Relaxed point defects in Sr2La2O5 (Cmce)

Each is one defect in a periodic cell, named by the atoms that it adds and removes. Nearby atoms may have rearranged, and its site needn't be the most stable one. Unless it was free, the lattice is the bulk crystal's, which may come from another functional.

One interstitial C atom (CLa12O30Sr12, charge +2), loosely relaxed in r2SCAN:
55
Lattice="0 -6.8212 6.8575 6.1382 3.4106 6.8575 -6.1382 3.4106 6.8575" pbc="T T T"
La -0.023 -1.171 2.242
O 1.516 1.09 2.353
O -1.51 -0.929 4.432
O 1.604 -1.026 4.474
La 0.04 1.163 4.604
La -0.017 -2.218 5.676
O -1.61 2.368 5.796
O 1.493 2.513 5.828
Sr 3.686 3.214 6.56
Sr -2.507 0.079 6.847
O 0.065 0.093 6.84
Sr 2.555 -0.101 6.872
Sr -3.619 3.407 6.92
O -1.535 -2.146 7.708
O 4.58 1.032 7.793
La 0.01 -4.492 7.919
O 1.586 -2.363 7.89
O -4.546 1.09 7.899
La -0.017 2.237 8.012
O 4.216 4.205 8.96
La -0.022 -1.129 9.098
O -1.59 1.076 9.203
O 1.59 1.056 9.29
O -0.148 -3.488 10.166
Sr 2.469 -3.405 10.2
O 0.013 3.417 10.241
Sr 3.599 -0.119 10.255
O 6.111 0.045 10.266
Sr -3.621 0.092 10.27
Sr -2.536 3.418 10.271
Sr -2.636 -3.214 10.452
Sr 2.45 3.17 10.463
O 1.564 -1.179 11.255
O -1.589 -1.023 11.323
La -0.046 1.08 11.431
La -0.044 -2.273 12.52
La 0.048 4.517 12.55
O 4.545 -1.067 12.628
O -4.537 -1.091 12.697
O -1.594 2.232 12.654
O 1.58 2.333 12.671
O 6.125 -3.396 13.708
Sr -2.515 -0.021 13.698
Sr 2.608 0.145 13.679
O 0.091 -0.109 13.752
O -1.51 -2.358 14.76
La 0.019 2.271 14.84
O 2.173 -2.259 15.059
C 3.319 -1.73 15.453
La -0.078 -1.092 16.053
O -1.58 1.03 16.07
O 1.568 1.171 16.145
O -1.626 -1.146 18.105
O 1.541 -1.051 18.191
La 0.052 1.185 18.282

One interstitial C atom (CLa12O30Sr12, charge +4), loosely relaxed in r2SCAN:
55
Lattice="0 -6.8212 6.8575 6.1382 3.4106 6.8575 -6.1382 3.4106 6.8575" pbc="T T T"
La 0.071 -1.165 2.243
O 1.558 1.048 2.402
O -1.517 -0.977 4.306
O 1.615 -1.065 4.459
La 0.037 1.195 4.584
La 0.014 -2.171 5.644
O -1.641 2.329 5.728
O 1.45 2.547 5.827
Sr 3.667 2.8 6.615
Sr -2.507 0.074 6.814
O 0.041 0.053 6.78
Sr 2.521 -0.213 6.861
Sr -3.578 3.369 6.884
O 6.107 3.377 6.898
O -1.546 -2.249 7.663
O 1.63 -2.346 7.876
O 4.588 0.925 7.898
La 0.251 -4.475 7.974
O -4.557 0.993 7.954
La -0.06 2.251 7.954
O -1.897 -5.528 9.129
La -0.069 -1.133 9.056
O -1.587 1.045 9.172
O 1.605 1.158 9.155
Sr 3.563 0.075 10.095
O -0.039 -3.4 10.175
Sr -3.62 0.04 10.242
O 0.021 3.458 10.182
Sr 2.528 -3.292 10.275
Sr -2.53 3.416 10.285
Sr -2.584 -3.296 10.384
Sr 2.473 3.324 10.398
O 6.03 -0.081 10.459
O -1.585 -1.047 11.26
O 1.67 -1.004 11.33
La -0.059 1.138 11.338
La 0.001 -2.217 12.475
La 0.103 4.473 12.539
O -1.572 2.298 12.605
O 1.577 2.424 12.573
O -4.571 -1.133 12.732
Sr -2.496 -0.036 13.629
Sr 2.418 0.318 13.583
O 0.036 -0.038 13.736
O 4.019 -1.558 13.826
O -1.501 -2.348 14.666
La -0.056 2.264 14.869
C 3.488 -1.872 14.96
O 2.204 -2.01 15.052
La -0.134 -1.104 16.014
O -1.562 1.01 16.11
O 1.548 1.136 16.185
O -1.621 -1.147 18.132
O 1.539 -0.983 18.221
La 0.142 1.076 18.256

One interstitial C atom (CLa12O30Sr12, atomic moments summing to 1.2 μB), loosely relaxed in r2SCAN:
55
Lattice="0 -6.8212 6.8575 6.1382 3.4106 6.8575 -6.1382 3.4106 6.8575" pbc="T T T"
La 0.049 -1.173 2.279
O -1.535 1.05 2.399
O 1.643 1.089 2.413
O -1.517 -1.102 4.442
O 1.648 -1.059 4.48
La 0.079 1.12 4.556
La 0.117 -2.303 5.662
O 1.683 2.266 5.771
O -1.499 2.375 5.805
Sr -2.533 0.097 6.666
O 0.004 -0.029 6.881
Sr 2.583 0.005 6.858
O -6.087 3.379 6.879
Sr -3.566 3.395 6.879
Sr 3.663 3.378 6.853
C -1.656 -2.431 7.827
O 1.636 -2.332 7.881
O -4.501 1.052 7.883
O 4.57 1.082 7.937
La 0.066 -4.598 7.994
La 0.017 2.263 8.002
O -2.235 -1.517 8.564
La 0.193 -1.103 9.177
O 1.626 1.023 9.226
O -1.545 1.249 9.344
Sr -3.488 -0.056 10.19
Sr 2.574 3.335 10.234
Sr -2.528 -3.495 10.323
O 0.018 -3.386 10.258
Sr 2.586 -3.43 10.319
O -6.047 -0.027 10.28
Sr 3.688 -0.023 10.282
Sr -2.484 3.429 10.312
O 0.07 3.42 10.299
O 1.627 -1.117 11.304
O -1.544 -1.01 11.432
La -0.035 1.146 11.431
O 1.746 5.6 11.442
La -0.032 -2.303 12.565
O 4.557 -1.137 12.619
La 0.065 4.51 12.593
O -4.512 -1.127 12.706
O 1.625 2.265 12.663
O -1.541 2.353 12.705
Sr 2.446 -0.144 13.559
Sr -2.499 -0.017 13.725
O 0.008 -0.027 13.734
O 1.613 -2.394 14.728
O -1.567 -2.342 14.755
La 0.061 2.211 14.875
La 0.039 -1.181 16.011
O -1.601 1.108 16.096
O 1.461 0.881 16.202
O -1.506 -1.076 18.191
La 0.038 1.1 18.295

One interstitial C atom (CLa12O30Sr12, charge -2), loosely relaxed in r2SCAN:
55
Lattice="0 -6.8212 6.8575 6.1382 3.4106 6.8575 -6.1382 3.4106 6.8575" pbc="T T T"
La 0.056 -1.168 2.267
O -1.499 0.969 2.385
O 1.655 1.125 2.407
O -1.519 -1.129 4.38
O 1.631 -0.999 4.474
La 0.078 1.134 4.54
La 0.089 -2.299 5.685
O 1.69 2.306 5.769
O -1.499 2.363 5.804
Sr -2.491 -0.067 6.702
O 0.037 0.033 6.844
Sr 2.579 -0.016 6.849
O -6.085 3.344 6.841
Sr -3.562 3.367 6.827
Sr 3.673 3.367 6.843
C -1.56 -2.53 7.756
O 1.736 -2.267 7.865
O 4.609 1.032 7.904
O -4.471 1.061 7.862
La 0.018 -4.54 7.986
La 0.028 2.268 7.98
O -2.218 -1.509 8.608
La 0.048 -1.158 9.091
O 1.677 1.118 9.195
O -1.534 1.268 9.358
Sr -3.477 -0.094 10.131
Sr -2.51 -3.447 10.167
O -6.05 -0.035 10.248
Sr 3.672 -0.039 10.248
Sr 2.582 3.363 10.241
O 0.043 -3.41 10.308
Sr 2.583 -3.385 10.303
Sr -2.49 3.434 10.292
O 0.071 3.434 10.275
O 1.582 -1.076 11.273
La -0.009 1.108 11.376
O 1.714 5.64 11.375
O -1.571 -0.998 11.468
La -0.016 -2.294 12.542
O 4.431 -1.307 12.474
O 1.599 2.302 12.613
La 0.076 4.494 12.56
O -4.543 -1.121 12.688
O -1.542 2.334 12.667
Sr 2.502 -0.121 13.556
Sr -2.507 -0.032 13.699
O 0.01 -0.019 13.723
O 1.626 -2.391 14.73
O -1.572 -2.349 14.728
La 0.049 2.208 14.837
La 0.036 -1.175 15.987
O -1.58 1.077 16.064
O 1.42 0.887 16.176
O -1.525 -1.122 18.156
La 0.041 1.089 18.272

One interstitial C atom (CLa12O30Sr12, charge -1, atomic moments summing to 0.6 μB), loosely relaxed in r2SCAN:
55
Lattice="0 -6.8212 6.8575 6.1382 3.4106 6.8575 -6.1382 3.4106 6.8575" pbc="T T T"
La 0.052 -1.173 2.262
O -1.502 0.961 2.415
O 1.646 1.106 2.385
O -1.54 -1.15 4.453
O 1.641 -1.026 4.463
La 0.077 1.121 4.534
La 0.135 -2.311 5.662
O 1.668 2.303 5.753
O -1.516 2.356 5.788
Sr -2.508 0.049 6.688
O 0.017 0.001 6.841
Sr 2.589 -0.002 6.836
O -6.099 3.362 6.848
Sr -3.576 3.402 6.845
Sr 3.658 3.374 6.828
O 1.736 -2.259 7.849
C -1.588 -2.574 7.866
O 4.601 1.042 7.906
O -4.477 1.069 7.857
La 0.003 -4.567 7.98
La 0.03 2.28 7.976
O -2.173 -1.536 8.565
La 0.121 -1.116 9.089
O 1.66 1.089 9.191
O -1.533 1.255 9.329
Sr -3.476 -0.096 10.131
Sr -2.539 -3.485 10.247
O -6.042 -0.028 10.249
Sr 2.578 3.33 10.242
O 0.019 -3.407 10.254
Sr 2.576 -3.41 10.276
Sr 3.68 -0.04 10.253
Sr -2.488 3.426 10.279
O 0.071 3.426 10.274
O 1.601 -1.094 11.269
O -1.568 -1.007 11.433
La -0.021 1.127 11.388
O 1.704 5.634 11.39
La -0.023 -2.297 12.524
O 4.5 -1.211 12.53
O 1.617 2.291 12.632
La 0.062 4.504 12.564
O -4.533 -1.116 12.678
O -1.54 2.338 12.669
Sr 2.473 -0.116 13.549
Sr -2.499 -0.029 13.693
O 0.009 -0.023 13.712
O -1.564 -2.353 14.73
O 1.626 -2.383 14.717
La 0.051 2.21 14.841
La 0.039 -1.176 15.984
O -1.571 1.081 16.081
O 1.447 0.895 16.167
O -1.535 -1.108 18.166
La 0.036 1.09 18.266

One interstitial C atom (CLa12O30Sr12, charge +1, atomic moments summing to 0.6 μB), loosely relaxed in r2SCAN:
55
Lattice="0 -6.8212 6.8575 6.1382 3.4106 6.8575 -6.1382 3.4106 6.8575" pbc="T T T"
La 0.006 -1.147 2.261
O 1.514 1.091 2.364
O -0.008 -3.302 3.408
O -1.52 -0.932 4.447
O 1.611 -1.008 4.493
La 0.036 1.154 4.616
La 0.002 -2.22 5.698
O 1.59 2.338 5.768
O -1.564 2.349 5.867
O -0.034 -6.749 6.907
O 0.045 0.043 6.895
Sr 2.555 -0.03 6.852
Sr -2.499 0.09 6.916
O -1.549 -2.244 7.829
O 4.574 1.074 7.83
La -0.003 -4.502 7.936
O 1.612 -2.35 7.944
O -4.522 1.148 7.92
La 0.021 2.24 8.044
La 0.015 -1.146 9.149
O -1.579 1.089 9.277
O 1.56 1.02 9.365
O -0.098 -3.487 10.227
Sr 2.51 -3.427 10.23
Sr 3.626 -0.112 10.217
Sr -2.626 -3.351 10.263
O -0.008 3.417 10.346
Sr -2.527 3.457 10.257
Sr -3.595 0.083 10.354
Sr 2.473 3.234 10.457
O 1.637 -1.227 11.322
O -1.562 -1.047 11.374
La -0.064 1.117 11.454
La -0.035 -2.302 12.547
O 4.61 -0.978 12.57
La 0.016 4.563 12.577
O -4.552 -1.022 12.732
O -1.609 2.231 12.708
O 1.575 2.388 12.706
Sr 3.66 -3.455 13.464
Sr 2.64 0.186 13.52
Sr -3.603 -3.378 13.726
O 0.135 -0.093 13.776
Sr -2.484 -0.005 13.773
O -1.513 -2.333 14.799
La 0.06 2.299 14.864
O 1.805 -2.749 14.969
C 2.699 -1.719 15.314
O 3.935 -2.237 15.78
La 0.084 -1.114 16.028
O -1.544 1.075 16.082
O 1.583 1.297 16.246
O -1.567 -1.077 18.13
O 1.564 -0.976 18.304
La 0.062 1.188 18.266

One interstitial C atom (CLa12O30Sr12, charge +3, atomic moments summing to 0.6 μB), loosely relaxed in r2SCAN:
55
Lattice="0 -6.8212 6.8575 6.1382 3.4106 6.8575 -6.1382 3.4106 6.8575" pbc="T T T"
O -1.825 1.07 2.188
La 0.047 -1.156 2.251
O 1.57 1.048 2.382
O 1.601 -1.062 4.447
O -1.544 -1.01 4.359
La 0.018 1.185 4.566
La 0.017 -2.176 5.669
O -1.646 2.32 5.717
O 1.458 2.519 5.791
Sr 3.622 2.907 6.746
Sr 2.524 -0.159 6.837
Sr -2.515 0.076 6.819
O 0.047 0.078 6.773
Sr -3.576 3.379 6.861
O -1.536 -2.167 7.669
O 1.631 -2.318 7.866
O 4.587 0.918 7.914
La -0.049 2.258 7.948
La 0.206 -4.486 7.976
O -4.565 0.995 7.977
La -0.046 -1.112 9.065
O 1.611 1.161 9.15
O -1.584 1.069 9.179
Sr 3.555 0.076 10.134
O -0.044 -3.412 10.164
Sr -3.621 0.024 10.247
O 0.015 3.454 10.19
Sr -2.582 -3.351 10.308
Sr 2.532 -3.324 10.286
Sr -2.527 3.418 10.276
Sr 2.486 3.361 10.376
O 6.023 -0.089 10.47
O -1.588 -1.06 11.264
O 1.63 -1.021 11.282
La -0.036 1.147 11.365
La 0 -2.224 12.471
La 0.065 4.495 12.546
O -1.59 2.283 12.613
O 1.564 2.423 12.596
O -4.591 -1.122 12.734
O 4.065 -1.536 13.747
Sr -2.502 -0.032 13.65
O 0.033 -0.038 13.722
Sr 2.453 0.3 13.658
O 0.012 6.746 13.726
O -1.499 -2.354 14.672
La -0.059 2.27 14.876
O 2.195 -2.072 15.01
C 3.52 -1.688 14.996
La -0.07 -1.118 15.994
O -1.552 0.992 16.118
O 1.546 1.139 16.173
O -1.631 -1.14 18.176
O 1.532 -0.992 18.192
La 0.1 1.065 18.28
